Relaxed structures: Lu2MoN2O2

In Lu2MoN2O2 at 2.5 GPa, every Lu atom was replaced by Y or Bi. Each began in the structure of Lu2MoN2O2, and the atoms and the lattice relaxed at 2.5 GPa within its symmetry.

Bi2MoN2O2 (P-6m2), at 2.5 GPa, relaxed in PBE:
{"group": "P-6m2", "cell": {"a": 3.402, "c": 10.364}, "sites": [["Bi", "2h", "1/3", "2/3", 0.157], ["Mo", "1b", 0, 0, 0.5], ["N", "1a", 0, 0, 0], ["N", "1f", "2/3", "1/3", 0.5], ["O", "2g", 0, 0, 0.313]]}
